Relaxed surfaces of Sc2TcBe (Fm-3m)

Miller indices refer to the conventional cell with roughly a = 6.2 Å. A slab's termination, or an adsorbate's site, needn't be the most stable one. Unless it was free, the lattice is the bulk crystal's, which may come from another functional.

A (100) slab (10 Be, 20 Sc and 10 Tc atoms), relaxed in r2SCAN with the first 16 atoms held:
40
Lattice="6.413 0 0 0 6.413 0 0 0 29.3293" pbc="T T F"
Be 0 0 12.26
Tc 3.207 0 12.26
Tc 0 3.207 12.26
Be 3.207 3.207 12.26
Sc 1.603 1.603 13.863
Sc 4.81 1.603 13.863
Sc 1.603 4.81 13.863
Sc 4.81 4.81 13.863
Tc 0 0 15.466
Be 3.207 0 15.466
Be 0 3.207 15.466
Tc 3.207 3.207 15.466
Sc 1.603 1.603 17.07
Sc 4.81 1.603 17.07
Sc 1.603 4.81 17.07
Sc 4.81 4.81 17.07
Sc 1.605 1.603 7.52
Sc 4.807 1.602 7.52
Sc 1.605 4.813 7.522
Sc 4.808 4.813 7.52
Tc 6.412 0.001 8.937
Tc 3.206 3.207 8.936
Be 3.206 0.001 9.032
Be 6.412 3.207 9.035
Sc 1.604 1.603 10.662
Sc 4.808 1.602 10.662
Sc 1.604 4.811 10.663
Sc 4.808 4.811 10.661
Be 3.129 3.193 18.764
Tc 0.784 2.935 19.375
Sc 6.388 6.238 19.396
Sc 2.985 0.608 19.481
Be 2.094 4.669 19.942
Tc 5.089 2.274 20.066
Tc 4.425 4.653 20.29
Be 0.727 1.299 21.313
Be 4.808 0.394 21.475
Sc 2.948 2.836 21.64
Tc 2.473 5.966 21.674
Sc 0.194 4.372 21.795

A (110) slab (14 Be, 28 Sc and 14 Tc atoms), relaxed in r2SCAN:
56
Lattice="6.413 0 0 0 9.0694 0 0 0 28.504" pbc="T T F"
Sc 1.501 1.489 7.091
Sc 4.889 6.024 7.091
Sc 4.823 2.13 7.416
Sc 1.567 6.665 7.416
Tc 0.412 3.764 7.723
Be 2.766 4.039 7.661
Tc 5.978 8.298 7.723
Be 3.624 8.573 7.661
Tc 2.908 2.26 9.266
Tc 3.482 6.795 9.266
Be 0.249 2.301 9.523
Be 6.141 6.835 9.523
Sc 4.779 4.319 9.66
Sc 1.611 8.853 9.66
Sc 4.839 0.115 9.858
Sc 1.551 4.65 9.858
Sc 1.606 2.257 11.919
Sc 4.784 6.792 11.919
Sc 4.803 2.258 11.973
Tc 6.347 4.529 11.973
Sc 1.587 6.793 11.973
Tc 0.043 9.063 11.973
Be 3.148 0.011 12.066
Be 3.242 4.545 12.066
Tc 3.195 2.262 14.224
Be 6.402 2.262 14.224
Sc 1.588 4.53 14.224
Sc 4.817 4.53 14.224
Tc 3.195 6.797 14.224
Be 6.402 6.797 14.224
Sc 1.574 9.064 14.224
Sc 4.802 9.064 14.224
Be 3.242 4.514 16.381
Be 3.148 9.049 16.381
Sc 1.587 2.267 16.474
Sc 4.784 2.268 16.528
Tc 6.347 4.531 16.474
Sc 1.606 6.802 16.528
Sc 4.803 6.802 16.474
Tc 0.043 9.066 16.474
Sc 1.551 4.41 18.589
Sc 4.839 8.944 18.589
Sc 1.611 0.206 18.787
Sc 4.779 4.741 18.787
Be 6.141 2.224 18.924
Be 0.249 6.759 18.924
Tc 3.482 2.265 19.181
Tc 2.908 6.8 19.181
Tc 5.978 0.761 20.724
Tc 0.412 5.296 20.724
Be 3.624 0.486 20.786
Be 2.766 5.021 20.786
Sc 1.567 2.395 21.031
Sc 4.823 6.93 21.031
Sc 4.889 3.036 21.357
Sc 1.501 7.57 21.357
